Relaxed surfaces of GeGaCu6 (P-6m2)

Miller indices refer to the conventional cell with roughly a = 5.2 Å, c = 4.2 Å. A slab's termination, or an adsorbate's site, needn't be the most stable one. Unless it was free, the lattice is the bulk crystal's, which may come from another functional.

A (10-10) slab (18 Cu, 3 Ga and 3 Ge atoms), relaxed in r2SCAN with the first 8 atoms held:
24
Lattice="4.1692 0 0 0 5.2116 0 0 0 26.1757" pbc="T T F"
Ga 2.085 0 11.583
Cu 2.085 2.606 11.602
Cu 0 1.312 12.341
Cu 0 3.899 12.341
Cu 2.085 1.319 13.831
Cu 2.085 3.892 13.831
Ge 0 0 14.592
Cu 0 2.606 14.582
Ga 2.085 2.606 7.104
Cu 2.085 0 7.22
Cu 0 1.292 7.759
Cu 0 3.919 7.759
Cu 2.085 1.29 9.356
Cu 2.085 3.922 9.356
Cu 0 0 10.047
Ge 0 2.606 10.034
Cu 2.085 0 16.12
Ga 2.085 2.606 16.127
Cu 0 1.31 16.829
Cu 0 3.901 16.829
Cu 2.085 1.305 18.37
Cu 2.085 3.906 18.37
Cu 0 0 18.945
Ge 0 2.606 19.087

A (10-10) slab (18 Cu, 3 Ga and 3 Ge atoms), relaxed in r2SCAN with the first 8 atoms held:
24
Lattice="4.1692 0 0 0 5.2116 0 0 0 26.1905" pbc="T T F"
Cu 2.085 1.287 11.583
Cu 2.085 3.925 11.583
Cu 0 0 12.334
Ge 0 2.606 12.345
Ga 2.085 0 13.849
Cu 2.085 2.606 13.868
Cu 0 1.312 14.607
Cu 0 3.899 14.607
Cu 2.085 1.301 7.257
Cu 2.085 3.911 7.257
Ge 0 0 7.603
Cu 0 2.606 7.779
Cu 2.085 0 9.444
Ga 2.085 2.606 9.359
Cu 0 1.272 10.051
Cu 0 3.94 10.051
Cu 2.085 1.329 16.125
Cu 2.085 3.883 16.125
Ge 0 0 16.842
Cu 0 2.606 16.78
Cu 2.085 0 18.413
Ga 2.085 2.606 18.652
Cu 0 1.305 18.959
Cu 0 3.907 18.959

A (0001) slab (18 Cu, 3 Ga and 3 Ge atoms), relaxed in r2SCAN with the first 8 atoms held:
24
Lattice="5.2116 0 0 -2.6058 4.5134 0 0 0 24.563" pbc="T T F"
Cu 0 1.486 11.239
Ga 2.606 1.504 11.239
Cu -1.319 3.771 11.239
Cu 1.319 3.771 11.239
Cu 1.294 0.747 13.324
Cu 3.918 0.747 13.324
Ge 0 3.009 13.324
Cu 2.606 3.02 13.324
Ga 2.606 1.504 6.906
Cu 0 1.493 7.07
Cu -1.313 3.767 7.07
Cu 1.313 3.767 7.07
Ge 0 3.009 9.125
Cu 1.297 0.749 9.151
Cu 3.914 0.749 9.151
Cu 2.606 3.016 9.151
Cu 0 1.502 15.419
Ga 2.606 1.504 15.415
Cu -1.305 3.763 15.419
Cu 1.305 3.763 15.419
Cu 1.299 0.75 17.479
Cu 3.912 0.75 17.479
Cu 2.606 3.013 17.479
Ge 0 3.009 17.625

A (30-31) slab (48 Cu, 8 Ga and 8 Ge atoms), relaxed in r2SCAN with the first 24 atoms held:
64
Lattice="5.2116 0 0 2.6058 13.297 0 0 0 24.7536" pbc="T T F"
Cu 1.287 1.709 10.599
Cu 3.925 1.709 10.599
Cu 2.606 12.79 10.598
Ge 5.212 12.786 10.608
Cu 3.918 8.097 11.321
Cu 6.505 8.097 11.321
Ga 2.606 10.315 11.315
Cu 5.212 10.308 11.333
Ge 2.606 3.411 12.023
Cu 5.212 3.415 12.013
Cu 1.287 5.63 12.014
Cu 3.925 5.63 12.014
Cu 2.606 0.933 12.748
Ga 5.212 0.94 12.731
Cu 3.918 12.019 12.736
Cu 6.505 12.019 12.736
Ge 2.606 7.333 13.438
Cu 5.212 7.336 13.428
Cu 3.925 9.552 13.429
Cu 6.498 9.552 13.429
Ga 5.212 4.861 14.146
Cu 1.312 2.643 14.151
Cu 3.899 2.643 14.151
Cu 2.606 4.855 14.163
Ga 5.212 11.808 7.09
Cu 3.886 9.651 7.191
Cu 6.54 9.65 7.191
Cu 2.606 11.788 7.236
Ge 5.211 4.99 7.702
Cu 2.607 4.919 7.847
Cu 3.895 7.121 7.828
Cu 6.529 7.119 7.829
Cu 1.286 0.285 8.435
Cu 3.926 0.285 8.435
Ga 2.605 2.426 8.424
Cu 5.211 2.505 8.494
Ge 5.212 8.839 9.132
Cu 2.607 8.857 9.2
Cu 3.901 11.108 9.272
Cu 6.523 11.107 9.273
Cu 1.282 4.173 9.887
Cu 3.929 4.171 9.887
Ga 2.607 6.387 9.907
Cu 5.211 6.361 9.968
Cu 1.316 0.206 14.85
Cu 5.211 11.291 14.768
Cu 3.895 0.205 14.85
Ge 2.605 11.29 14.853
Cu 1.292 6.549 15.493
Cu 3.918 6.551 15.493
Cu 2.604 8.807 15.547
Ga 5.211 8.844 15.587
Cu 2.607 1.862 16.238
Cu 1.308 4.081 16.295
Cu 3.905 4.082 16.297
Ge 5.214 1.919 16.409
Cu 3.891 10.533 16.946
Cu 6.531 10.535 16.945
Cu 2.606 12.774 16.927
Ga 5.209 12.654 17.043
Cu 2.605 5.865 17.513
Cu 3.901 8.022 17.531
Cu 6.518 8.021 17.53
Ge 5.209 5.852 17.685

A (20-21) slab (36 Cu, 6 Ga and 6 Ge atoms), relaxed in r2SCAN with the first 16 atoms held:
48
Lattice="5.2116 0 0 2.6058 9.4815 0 0 0 24.4199" pbc="T T F"
Cu 2.606 8.771 11.039
Ge 5.212 8.765 11.049
Cu 1.294 4.022 11.053
Cu 3.918 4.022 11.053
Cu 1.287 1.48 11.371
Cu 3.925 1.48 11.371
Ga 2.606 6.216 11.379
Cu 5.212 6.207 11.396
Ge 2.606 2.95 13.033
Cu 5.212 2.956 13.024
Cu 3.918 7.689 13.038
Cu 6.505 7.689 13.038
Cu 2.606 0.392 13.381
Ga 5.212 0.401 13.364
Cu 3.925 5.146 13.356
Cu 6.498 5.146 13.356
Ge 5.208 1.482 7.038
Cu 2.606 1.389 7.144
Cu 3.863 6.197 7.212
Cu 6.557 6.194 7.211
Ga 5.212 8.297 7.311
Cu 2.604 8.393 7.409
Cu 1.321 3.574 7.464
Cu 3.889 3.576 7.466
Cu 1.285 0.339 9.047
Cu 3.926 0.338 9.047
Ge 5.21 5.073 8.993
Cu 2.605 5.075 9.074
Ga 2.605 2.528 9.407
Cu 3.892 7.301 9.438
Cu 6.531 7.299 9.437
Cu 5.212 2.501 9.463
Cu 5.211 6.662 14.938
Cu 1.296 1.862 14.986
Cu 3.915 1.861 14.986
Ge 2.605 6.639 15.035
Cu 2.606 4.082 15.345
Ga 5.213 4.114 15.396
Cu 3.922 8.837 15.359
Cu 6.503 8.836 15.359
Cu 2.607 0.782 16.969
Cu 3.894 5.575 16.976
Cu 6.53 5.576 16.981
Ge 5.216 0.846 17.164
Cu 1.326 2.983 17.192
Cu 3.889 2.98 17.191
Cu 2.607 7.809 17.305
Ga 5.211 7.657 17.387

A (10-10) slab (12 Cu, 2 Ga and 2 Ge atoms), relaxed in RPBE with the first 8 atoms held:
16
Lattice="4.2709 0 0 0 5.3475 0 0 0 21.8585" pbc="T T F"
Ga 2.135 2.674 5.827
Cu 2.135 0 5.944
Cu 0 1.332 6.502
Cu 0 4.015 6.502
Cu 2.135 1.319 8.125
Cu 2.135 4.028 8.125
Cu 0 0 8.897
Ge 0 2.674 8.907
Ga 2.135 0 10.48
Cu 2.135 2.674 10.528
Cu 0 1.326 11.208
Cu 0 4.021 11.208
Cu 2.135 1.323 12.806
Cu 2.135 4.024 12.806
Cu 0 2.674 13.37
Ge 0 0 13.534

A (10-10) slab (12 Cu, 2 Ga and 2 Ge atoms), relaxed in RPBE with the first 8 atoms held:
16
Lattice="4.2709 0 0 0 5.3475 0 0 0 21.8585" pbc="T T F"
Ge 0 0 5.829
Cu 0 2.674 5.967
Cu 2.135 1.325 6.571
Cu 2.135 4.022 6.571
Cu 0 1.346 8.13
Cu 0 4.001 8.13
Ga 2.135 0 8.907
Cu 2.135 2.674 8.887
Ge 0 2.674 10.49
Cu 0 0 10.554
Cu 2.135 1.328 11.192
Cu 2.135 4.02 11.192
Cu 0 1.339 12.875
Cu 0 4.009 12.875
Cu 2.135 0 13.377
Ga 2.135 2.674 13.525

A (10-10) slab with H added as an adsorbate (24 Cu, 4 Ga, 4 Ge and 1 H atoms), relaxed in RPBE with the first 16 atoms held:
33
Lattice="4.2709 5.3475 0 -4.2709 5.3475 0 0 0 21.8585" pbc="T T F"
Ge 0 0 5.829
Ge 0 5.348 5.829
Cu 0 2.674 5.967
Cu 0 8.021 5.967
Cu -2.135 4.022 6.571
Cu 2.135 4.022 6.571
Cu -2.135 6.673 6.571
Cu 2.135 6.673 6.571
Cu 0 1.346 8.13
Cu 0 4.001 8.13
Cu 0 6.694 8.13
Cu 0 9.349 8.13
Cu -2.135 2.674 8.887
Cu 2.135 2.674 8.887
Ga -2.135 5.348 8.907
Ga 2.135 5.348 8.907
Ge 0.01 2.666 10.528
Cu -4.266 5.348 10.55
Ge 0.01 8.029 10.528
Cu 0.01 5.348 10.606
Cu -2.13 4.026 11.169
Cu 2.148 4.022 11.173
Cu -2.13 6.669 11.169
Cu 2.148 6.673 11.173
Cu -0.068 3.997 12.938
Cu -0.068 6.698 12.938
Cu -0.038 1.34 12.95
Cu -0.038 9.355 12.95
Cu 2.049 5.348 13.342
Cu -2.188 5.348 13.384
Ga 2.094 2.702 13.497
Ga 2.094 7.993 13.497
H -3.853 5.348 13.952

A (10-10) slab with H added as an adsorbate (24 Cu, 4 Ga, 4 Ge and 1 H atoms), relaxed in RPBE with the first 16 atoms held:
33
Lattice="4.2709 5.3475 0 -4.2709 5.3475 0 0 0 21.8585" pbc="T T F"
Ga -2.135 2.674 5.827
Ga 2.135 2.674 5.827
Cu -2.135 5.348 5.944
Cu 2.135 5.348 5.944
Cu 0 1.332 6.502
Cu 0 4.015 6.502
Cu 0 6.68 6.502
Cu 0 9.363 6.502
Cu -2.135 4.028 8.125
Cu 2.135 4.028 8.125
Cu -2.135 6.667 8.125
Cu 2.135 6.667 8.125
Cu 0 0 8.897
Ge 0 2.674 8.907
Cu 0 5.348 8.897
Ge 0 8.021 8.907
Ga 2.138 5.338 10.527
Ga -2.133 5.357 10.527
Cu -2.134 8.021 10.493
Cu -2.132 2.674 10.551
Cu 0.004 1.334 11.2
Cu 0.004 4.013 11.2
Cu -0.004 6.686 11.202
Cu -0.004 9.356 11.202
Cu -2.183 4.018 12.859
Cu 2.119 4.014 12.857
Cu -2.152 6.681 12.857
Cu 2.088 6.677 12.859
Cu -0.045 2.674 13.368
Cu -0.056 8.021 13.418
Ge -0.02 0.029 13.501
Ge -0.02 5.318 13.501
H -1.785 8.021 13.912

A (10-10) slab with H added as an adsorbate (24 Cu, 4 Ga, 4 Ge and 1 H atoms), relaxed in RPBE with the first 16 atoms held:
33
Lattice="4.2709 5.3475 0 -4.2709 5.3475 0 0 0 21.8585" pbc="T T F"
Ga -2.135 2.674 5.827
Ga 2.135 2.674 5.827
Cu -2.135 5.348 5.944
Cu 2.135 5.348 5.944
Cu 0 1.332 6.502
Cu 0 4.015 6.502
Cu 0 6.68 6.502
Cu 0 9.363 6.502
Cu -2.135 4.028 8.125
Cu 2.135 4.028 8.125
Cu -2.135 6.667 8.125
Cu 2.135 6.667 8.125
Cu 0 0 8.897
Ge 0 2.674 8.907
Cu 0 5.348 8.897
Ge 0 8.021 8.907
Ga -2.137 5.348 10.457
Ga 2.137 5.348 10.457
Cu -2.135 2.674 10.567
Cu 2.135 2.674 10.567
Cu 0 1.321 11.237
Cu 0 4.03 11.213
Cu 0 6.665 11.213
Cu 0 9.374 11.237
Cu -2.161 4.051 12.831
Cu 2.161 4.051 12.831
Cu -2.161 6.644 12.831
Cu 2.161 6.644 12.831
Cu 0 2.688 13.359
Cu 0 8.007 13.359
Ge 0 5.348 13.527
Ge 0 0 13.749
H 0 0 15.319

A (10-10) slab with S added as an adsorbate (24 Cu, 4 Ga, 4 Ge and 1 S atoms), relaxed in RPBE with the first 16 atoms held:
33
Lattice="4.2709 5.3475 0 -4.2709 5.3475 0 0 0 21.8585" pbc="T T F"
Ge 0 0 5.829
Ge 0 5.348 5.829
Cu 0 2.674 5.967
Cu 0 8.021 5.967
Cu -2.135 4.022 6.571
Cu 2.135 4.022 6.571
Cu -2.135 6.673 6.571
Cu 2.135 6.673 6.571
Cu 0 1.346 8.13
Cu 0 4.001 8.13
Cu 0 6.694 8.13
Cu 0 9.349 8.13
Cu -2.135 2.674 8.887
Cu 2.135 2.674 8.887
Ga -2.135 5.348 8.907
Ga 2.135 5.348 8.907
Ge 0.007 2.654 10.48
Cu 0.023 5.384 10.517
Ge 0.011 8.015 10.456
Cu -4.252 5.329 10.56
Cu -2.082 3.987 11.199
Cu 2.162 4.033 11.202
Cu -2.155 6.671 11.176
Cu 2.177 6.684 11.266
Cu 0.072 4.025 12.762
Cu 0.106 6.679 12.834
Cu 0.079 9.311 12.805
Cu 0.099 1.288 12.905
Cu -1.994 5.371 13.345
Cu 2.182 5.184 13.482
Ga -2.011 7.972 13.498
Ga -2.166 2.874 13.739
S 3.201 6.602 14.917

A (0001) slab (12 Cu, 2 Ga and 2 Ge atoms), relaxed in RPBE with the first 8 atoms held:
16
Lattice="5.3475 0 0 -2.6738 4.6311 0 0 0 20.5464" pbc="T T F"
Ga 2.674 1.544 5.633
Cu 0 1.532 5.824
Cu -1.347 3.865 5.824
Cu 1.347 3.865 5.824
Cu 1.328 0.767 7.955
Cu 4.02 0.767 7.955
Ge 0 3.087 7.955
Cu 2.674 3.098 7.955
Cu 0 1.542 10.108
Ga 2.674 1.544 10.105
Cu -1.338 3.86 10.108
Cu 1.338 3.86 10.108
Cu 1.34 0.774 12.231
Cu 4.008 0.774 12.231
Cu 2.674 3.084 12.231
Ge 0 3.087 12.339

A (0001) slab (12 Cu, 2 Ga and 2 Ge atoms), relaxed in RPBE with the first 8 atoms held:
16
Lattice="5.3475 0 0 -2.6738 4.6311 0 0 0 20.5464" pbc="T T F"
Ge 0 3.087 5.727
Cu 1.341 0.774 5.826
Cu 4.006 0.774 5.826
Cu 2.674 3.082 5.826
Cu 0 1.523 7.955
Ga 2.674 1.544 7.955
Cu -1.354 3.869 7.955
Cu 1.354 3.869 7.955
Cu 1.335 0.771 10.089
Cu 4.013 0.771 10.089
Cu 2.674 3.09 10.089
Ge 0 3.087 10.166
Cu 0 1.521 12.243
Cu -1.356 3.87 12.243
Cu 1.356 3.87 12.243
Ga 2.674 1.544 12.417

A (0001) slab with H added as an adsorbate (36 Cu, 6 Ga, 6 Ge and 1 H atoms), relaxed in RPBE with the first 24 atoms held:
49
Lattice="0 9.2622 0 -8.0213 4.6311 0 0 0 20.5464" pbc="T T F"
Ga -2.674 1.544 5.633
Ga -5.348 6.175 5.633
Ga 0 6.175 5.633
Cu 0 1.532 5.824
Cu -6.695 3.865 5.824
Cu -4 3.865 5.824
Cu -1.347 3.865 5.824
Cu -2.674 6.163 5.824
Cu -6.674 8.496 5.824
Cu -4.021 8.496 5.824
Cu -1.326 8.496 5.824
Cu -5.348 10.794 5.824
Cu -1.328 0.767 7.955
Ge -5.348 3.087 7.955
Cu -2.674 3.098 7.955
Ge 0 3.087 7.955
Cu -6.694 5.398 7.955
Cu -4.001 5.398 7.955
Cu -1.346 5.398 7.955
Cu -5.348 7.729 7.955
Ge -2.674 7.718 7.955
Cu 0 7.729 7.955
Cu -6.675 10.029 7.955
Cu -4.02 10.029 7.955
Ga -2.674 1.544 10.046
Cu -0.024 1.538 10.125
Cu -3.994 3.841 10.125
Cu -1.354 3.841 10.125
Cu -6.699 3.868 10.093
Ga -5.348 6.175 10.11
Cu -2.674 6.158 10.093
Ga 0 6.175 10.11
Cu -6.67 8.499 10.093
Cu -4.004 8.514 10.125
Cu -1.344 8.514 10.125
Cu -5.323 10.8 10.125
Cu -6.706 5.434 12.232
Cu -4.026 5.369 12.232
Cu -1.321 5.369 12.232
Cu -5.31 7.722 12.232
Cu -0.037 7.722 12.232
Cu -6.663 10.065 12.232
Cu -1.343 0.775 12.281
Ge -5.414 3.126 12.313
Cu -2.674 3.081 12.281
Ge -2.674 7.641 12.313
Ge -7.955 7.757 12.313
Cu -4.005 10.037 12.281
H -2.674 1.544 13.104

A (0001) slab with H added as an adsorbate (36 Cu, 6 Ga, 6 Ge and 1 H atoms), relaxed in RPBE with the first 24 atoms held:
49
Lattice="0 9.2622 0 -8.0213 4.6311 0 0 0 20.5464" pbc="T T F"
Ge -5.348 3.087 5.727
Ge 0 3.087 5.727
Ge -2.674 7.718 5.727
Cu -1.341 0.774 5.826
Cu -2.674 3.082 5.826
Cu -6.68 5.406 5.826
Cu -4.015 5.406 5.826
Cu -1.332 5.406 5.826
Cu -5.348 7.713 5.826
Cu 0 7.713 5.826
Cu -6.689 10.037 5.826
Cu -4.006 10.037 5.826
Ga -2.674 1.544 7.955
Cu 0 1.523 7.955
Cu -6.702 3.869 7.955
Cu -3.993 3.869 7.955
Cu -1.354 3.869 7.955
Ga -5.348 6.175 7.955
Cu -2.674 6.155 7.955
Ga 0 6.175 7.955
Cu -6.667 8.5 7.955
Cu -4.028 8.5 7.955
Cu -1.319 8.5 7.955
Cu -5.348 10.786 7.955
Cu -1.33 0.768 10.069
Ge -5.348 3.087 10.06
Cu -2.701 3.095 10.117
Cu -6.678 5.375 10.117
Cu -4.017 5.375 10.117
Cu -1.344 5.399 10.069
Cu -5.348 7.727 10.069
Cu -6.664 10.054 10.117
Cu -4.031 10.054 10.117
Cu -7.994 12.358 10.117
Ge 0 3.087 10.173
Ge -2.674 7.718 10.173
Cu -1.378 3.856 12.235
Cu -7.998 6.141 12.235
Cu -2.697 6.141 12.235
Cu -6.667 8.527 12.235
Cu -4.028 8.527 12.235
Cu -1.296 8.487 12.235
Cu -6.684 3.859 12.307
Cu -4.011 3.859 12.307
Cu -5.348 10.806 12.307
Ga -2.636 1.522 12.374
Ga -5.348 6.219 12.374
Ga -0.038 6.153 12.374
H -5.348 3.087 13.131

A (0001) slab with H added as an adsorbate (36 Cu, 6 Ga, 6 Ge and 1 H atoms), relaxed in RPBE with the first 24 atoms held:
49
Lattice="0 9.2622 0 -8.0213 4.6311 0 0 0 20.5464" pbc="T T F"
Ge -5.348 3.087 5.727
Ge 0 3.087 5.727
Ge -2.674 7.718 5.727
Cu -1.341 0.774 5.826
Cu -2.674 3.082 5.826
Cu -6.68 5.406 5.826
Cu -4.015 5.406 5.826
Cu -1.332 5.406 5.826
Cu -5.348 7.713 5.826
Cu 0 7.713 5.826
Cu -6.689 10.037 5.826
Cu -4.006 10.037 5.826
Ga -2.674 1.544 7.955
Cu 0 1.523 7.955
Cu -6.702 3.869 7.955
Cu -3.993 3.869 7.955
Cu -1.354 3.869 7.955
Ga -5.348 6.175 7.955
Cu -2.674 6.155 7.955
Ga 0 6.175 7.955
Cu -6.667 8.5 7.955
Cu -4.028 8.5 7.955
Cu -1.319 8.5 7.955
Cu -5.348 10.786 7.955
Cu -2.674 3.081 10.085
Cu -6.714 5.422 10.077
Cu -4.016 5.406 10.085
Cu -1.331 5.406 10.085
Cu -5.379 7.734 10.077
Cu -4.009 9.999 10.077
Cu -1.339 9.999 10.077
Cu -6.655 10.053 10.077
Cu -7.99 12.366 10.077
Ge -5.309 3.11 10.22
Ge -0.038 3.11 10.22
Ge -2.674 7.674 10.22
Cu -0.039 1.518 12.248
Cu -6.687 3.906 12.248
Cu -6.682 8.537 12.248
Cu -4.053 8.469 12.248
Cu -1.295 8.469 12.248
Cu -5.308 10.78 12.248
Cu -3.984 3.875 12.307
Cu -1.364 3.875 12.307
Cu -2.674 6.144 12.307
Ga -5.41 6.211 12.386
Ga -2.674 10.734 12.386
Ga -7.959 10.842 12.386
H -2.674 4.631 13.173

A (0001) slab with S added as an adsorbate (36 Cu, 6 Ga, 6 Ge and 1 S atoms), relaxed in RPBE with the first 24 atoms held:
49
Lattice="0 9.2622 0 -8.0213 4.6311 0 0 0 20.5464" pbc="T T F"
Ge -5.348 3.087 5.727
Ge 0 3.087 5.727
Ge -2.674 7.718 5.727
Cu -1.341 0.774 5.826
Cu -2.674 3.082 5.826
Cu -6.68 5.406 5.826
Cu -4.015 5.406 5.826
Cu -1.332 5.406 5.826
Cu -5.348 7.713 5.826
Cu 0 7.713 5.826
Cu -6.689 10.037 5.826
Cu -4.006 10.037 5.826
Ga -2.674 1.544 7.955
Cu 0 1.523 7.955
Cu -6.702 3.869 7.955
Cu -3.993 3.869 7.955
Cu -1.354 3.869 7.955
Ga -5.348 6.175 7.955
Cu -2.674 6.155 7.955
Ga 0 6.175 7.955
Cu -6.667 8.5 7.955
Cu -4.028 8.5 7.955
Cu -1.319 8.5 7.955
Cu -5.348 10.786 7.955
Cu -1.326 0.765 10.066
Ge -5.338 3.082 10.129
Cu -2.671 3.078 10.135
Cu -4.002 5.349 10.136
Cu -6.687 5.401 10.08
Cu -1.342 5.387 10.065
Ge -7.992 7.729 10.126
Cu -5.336 7.731 10.065
Ge -2.668 7.688 10.126
Cu 0 7.721 10.08
Cu -4.001 10.037 10.135
Cu -6.633 10.053 10.136
Cu -6.729 3.885 12.2
Cu -1.29 3.898 12.19
Cu -7.968 6.156 12.235
Cu -2.636 6.16 12.228
Cu -4.021 8.43 12.19
Cu -6.653 8.465 12.228
Cu -1.294 8.454 12.235
Cu -4.014 3.987 12.338
Cu -5.46 10.745 12.338
Ga -2.471 1.427 12.401
Ga -5.362 6.194 12.399
Ga -0.023 6.177 12.399
S -4.022 2.322 13.877

A (0001) slab with S added as an adsorbate (36 Cu, 6 Ga, 6 Ge and 1 S atoms), relaxed in RPBE with the first 24 atoms held:
49
Lattice="0 9.2622 0 -8.0213 4.6311 0 0 0 20.5464" pbc="T T F"
Ge -5.348 3.087 5.727
Ge 0 3.087 5.727
Ge -2.674 7.718 5.727
Cu -1.341 0.774 5.826
Cu -2.674 3.082 5.826
Cu -6.68 5.406 5.826
Cu -4.015 5.406 5.826
Cu -1.332 5.406 5.826
Cu -5.348 7.713 5.826
Cu 0 7.713 5.826
Cu -6.689 10.037 5.826
Cu -4.006 10.037 5.826
Ga -2.674 1.544 7.955
Cu 0 1.523 7.955
Cu -6.702 3.869 7.955
Cu -3.993 3.869 7.955
Cu -1.354 3.869 7.955
Ga -5.348 6.175 7.955
Cu -2.674 6.155 7.955
Ga 0 6.175 7.955
Cu -6.667 8.5 7.955
Cu -4.028 8.5 7.955
Cu -1.319 8.5 7.955
Cu -5.348 10.786 7.955
Cu -1.309 0.756 10.055
Ge -5.348 3.087 10.124
Cu -2.7 3.097 10.132
Ge 0 3.087 10.126
Cu -6.68 5.375 10.132
Cu -4.015 5.375 10.132
Cu -1.364 5.387 10.055
Ge -2.674 7.718 10.126
Cu -5.348 7.75 10.055
Cu -6.662 10.052 10.132
Cu -4.033 10.052 10.132
Cu -7.995 12.36 10.132
Cu -1.335 3.853 12.232
Cu -8.016 6.179 12.232
Cu -2.679 6.179 12.232
Cu -6.691 8.492 12.232
Cu -4.004 8.492 12.232
Cu -1.338 8.484 12.232
Cu -6.773 3.91 12.347
Cu -3.922 3.91 12.347
Cu -5.348 10.704 12.347
Ga -2.618 1.511 12.353
Ga -0.056 6.142 12.353
Ga -5.348 6.24 12.353
S -5.348 3.087 13.888

A (0001) slab with S added as an adsorbate (36 Cu, 6 Ga, 6 Ge and 1 S atoms), relaxed in RPBE with the first 24 atoms held:
49
Lattice="0 9.2622 0 -8.0213 4.6311 0 0 0 20.5464" pbc="T T F"
Ge -5.348 3.087 5.727
Ge 0 3.087 5.727
Ge -2.674 7.718 5.727
Cu -1.341 0.774 5.826
Cu -2.674 3.082 5.826
Cu -6.68 5.406 5.826
Cu -4.015 5.406 5.826
Cu -1.332 5.406 5.826
Cu -5.348 7.713 5.826
Cu 0 7.713 5.826
Cu -6.689 10.037 5.826
Cu -4.006 10.037 5.826
Ga -2.674 1.544 7.955
Cu 0 1.523 7.955
Cu -6.702 3.869 7.955
Cu -3.993 3.869 7.955
Cu -1.354 3.869 7.955
Ga -5.348 6.175 7.955
Cu -2.674 6.155 7.955
Ga 0 6.175 7.955
Cu -6.667 8.5 7.955
Cu -4.028 8.5 7.955
Cu -1.319 8.5 7.955
Cu -5.348 10.786 7.955
Cu -2.708 3.113 10.111
Ge -0.058 3.121 10.112
Cu -6.69 5.403 10.112
Cu -1.377 5.42 10.111
Cu -5.35 7.723 10.112
Cu -0.003 7.728 10.055
Cu -6.675 10.041 10.069
Cu -4.02 10.032 10.055
Cu -1.338 10.022 10.069
Ge -5.329 3.1 10.174
Cu -4.033 5.416 10.155
Ge -2.675 7.696 10.174
Cu -0.092 1.533 12.227
Cu -1.343 3.863 12.222
Cu -1.334 8.517 12.223
Cu -6.721 8.575 12.227
Cu -4.053 8.559 12.201
Cu -5.37 10.79 12.223
Cu -6.765 13.123 12.201
Cu -4 3.775 12.333
Cu -2.595 6.208 12.333
Ga -8.013 10.831 12.394
Ga -2.691 10.786 12.394
Ga -5.619 6.331 12.459
S -4.033 5.416 13.894
